Relaxed structures: In0.125Al0.875P0.25Sb0.75/GaAs0.3125P0.1875Sb0.5 on InP(001)

Each layer is strained to the substrate's lattice, and an alloy is one quasirandom cell.

Bulk In0.125Al0.875P0.25Sb0.75, strained in its (001) plane (14 Al, 2 In, 4 P and 12 Sb atoms), relaxed in r2SCAN+rVV10:
32
Lattice="8.3226 0 0 0 8.3226 0 0 0 12.3214" pbc="T T T"
Al 4.219 4.148 0.743
In 8.271 4.171 0.693
Al 4.177 0.005 1.027
Al 8.317 8.314 1.013
Sb 2.142 4.224 2.343
P 2.065 8.277 2.274
P 6.271 0.031 2.352
Sb 6.186 4.123 2.454
Al 6.245 6.413 3.743
Al 2.08 6.439 3.768
In 1.961 1.928 3.921
Al 6.367 1.903 3.882
Sb 4.267 2.012 5.449
P 8.192 1.986 5.431
Sb 4.18 6.344 5.359
Sb 8.304 6.293 5.359
Al 8.278 4.003 6.746
Al 8.166 0.11 6.931
Al 4.168 4.196 6.881
Al 4.323 8.314 7.079
Sb 2.06 0.016 8.4
P 6.272 0.017 8.426
Sb 2.031 4.134 8.422
Sb 6.264 4.157 8.462
Al 6.229 1.901 9.893
Al 6.253 6.433 9.865
Al 2.102 2.042 10.032
Al 2.078 6.271 9.999
Sb 8.291 1.899 11.519
Sb 8.283 6.429 11.506
Sb 4.204 1.99 11.595
Sb 4.21 6.32 11.574

Bulk GaAs0.3125P0.1875Sb0.5, strained in its (001) plane (5 As, 16 Ga, 3 P and 8 Sb atoms), relaxed in r2SCAN+rVV10:
32
Lattice="8.3226 0 0 0 8.3226 0 0 0 11.5714" pbc="T T T"
Ga 0.007 4.336 0.569
Ga 4.17 4.164 0.742
Ga 0.106 8.169 0.665
Ga 4.031 8.306 0.84
Sb 2.03 4.197 2.212
Sb 6.307 4.214 2.223
As 2.011 8.26 2.227
Sb 6.283 8.279 2.219
Ga 1.959 1.968 3.605
Ga 6.382 2.087 3.722
Ga 2.02 6.33 3.758
Ga 6.3 6.245 3.869
As 0.053 2.059 5.141
Sb 4.131 2.065 5.109
P 0.039 6.264 5.136
As 4.121 6.268 5.123
Ga 0.129 4.219 6.433
Ga 0.021 8.266 6.482
Ga 3.993 4.278 6.551
Ga 4.155 8.215 6.603
P 2.023 4.219 7.895
Sb 6.262 4.195 7.911
As 2.046 8.288 7.909
As 6.289 8.259 7.895
Ga 2.06 2.143 9.153
Ga 6.248 1.953 9.282
Ga 1.954 6.208 9.3
Ga 6.401 6.342 9.432
Sb 4.116 2.047 10.788
Sb 0.034 2.066 10.788
P 0.053 6.278 10.767
Sb 4.139 6.266 10.794

A superlattice of the two layers (20 Al, 8 As, 24 Ga, 4 In, 11 P and 29 Sb atoms), relaxed in r2SCAN:
96
Lattice="8.3226 0 0 0 8.3226 0 0 0 35.8424" pbc="T T T"
In 0.031 4.217 0.632
Al 4.158 4.24 0.779
Al 0.002 8.256 0.894
Al 4.179 8.265 1.048
P 2.039 8.245 2.237
P 6.306 0.003 2.301
Sb 6.226 4.126 2.367
Sb 2.125 4.233 2.399
Al 6.273 6.397 3.704
Al 6.385 1.896 3.812
Al 2.061 6.456 3.781
In 1.95 1.888 3.889
Sb 4.197 6.342 5.319
Sb 4.28 2.007 5.388
P 8.185 1.979 5.399
Sb 8.295 6.292 5.365
Al 8.28 3.991 6.722
Al 4.173 4.188 6.836
Al 8.165 0.115 6.914
Al 4.329 8.317 7.037
Sb 2.068 0.02 8.379
P 6.269 0.021 8.395
Sb 2.04 4.13 8.387
Sb 6.263 4.154 8.428
Al 6.255 6.435 9.827
Al 6.235 1.9 9.86
Al 2.106 2.051 10.013
Al 2.082 6.263 9.974
Sb 8.287 1.908 11.497
Sb 4.224 6.319 11.542
Sb 8.278 6.426 11.478
Sb 4.219 1.994 11.561
Al 4.257 4.147 13.034
In 8.21 4.176 13.008
Al 4.184 0.009 13.309
Al 8.321 8.316 13.308
Sb 2.145 4.228 14.566
P 2.08 8.287 14.551
P 6.268 0.04 14.652
Sb 6.161 4.123 14.833
Al 2.104 6.419 16.002
Al 6.224 6.455 16.083
Al 6.368 1.866 16.24
In 1.988 1.966 16.172
Sb 0.026 6.298 17.597
P 8.256 1.982 17.709
Sb 4.135 6.357 17.683
Sb 4.233 1.989 17.795
Ga 8.301 4.029 18.982
Ga 0.047 0.08 19.182
Ga 4.171 4.201 19.172
Ga 4.055 8.3 19.427
Sb 2.015 4.15 20.641
Sb 6.298 4.183 20.686
As 1.984 8.319 20.726
Sb 6.285 8.316 20.798
Ga 1.986 1.989 22.143
Ga 1.971 6.317 22.189
Ga 6.339 2.12 22.28
Ga 6.337 6.221 22.349
P 0.045 6.253 23.642
As 4.107 6.258 23.569
As 0.049 2.074 23.65
Sb 4.119 2.077 23.679
Ga 0.132 4.22 24.948
Ga 0.019 8.268 24.988
Ga 3.986 4.308 25.066
Ga 4.147 8.189 25.106
P 2.019 4.227 26.408
Sb 6.263 4.204 26.422
As 6.285 8.248 26.414
As 2.042 8.279 26.429
Ga 2.059 2.153 27.664
Ga 6.248 1.958 27.798
Ga 1.948 6.195 27.822
Ga 6.406 6.331 27.961
Sb 0.039 2.075 29.314
Sb 4.111 2.075 29.302
Sb 4.134 6.242 29.313
P 0.058 6.262 29.301
Ga 0.006 4.336 30.709
Ga 0.12 8.163 30.747
Ga 4.171 4.166 30.882
Ga 4.007 8.311 30.875
Sb 6.258 8.282 32.224
As 2.032 8.254 32.309
Sb 2.031 4.203 32.374
Sb 6.307 4.22 32.382
Ga 1.968 1.932 33.724
Ga 6.371 2.018 33.795
Ga 6.271 6.333 33.95
Ga 2.053 6.37 33.907
As 0.03 1.909 35.222
Sb 4.149 2.01 35.222
P 0.005 6.42 35.204
As 4.165 6.332 35.331
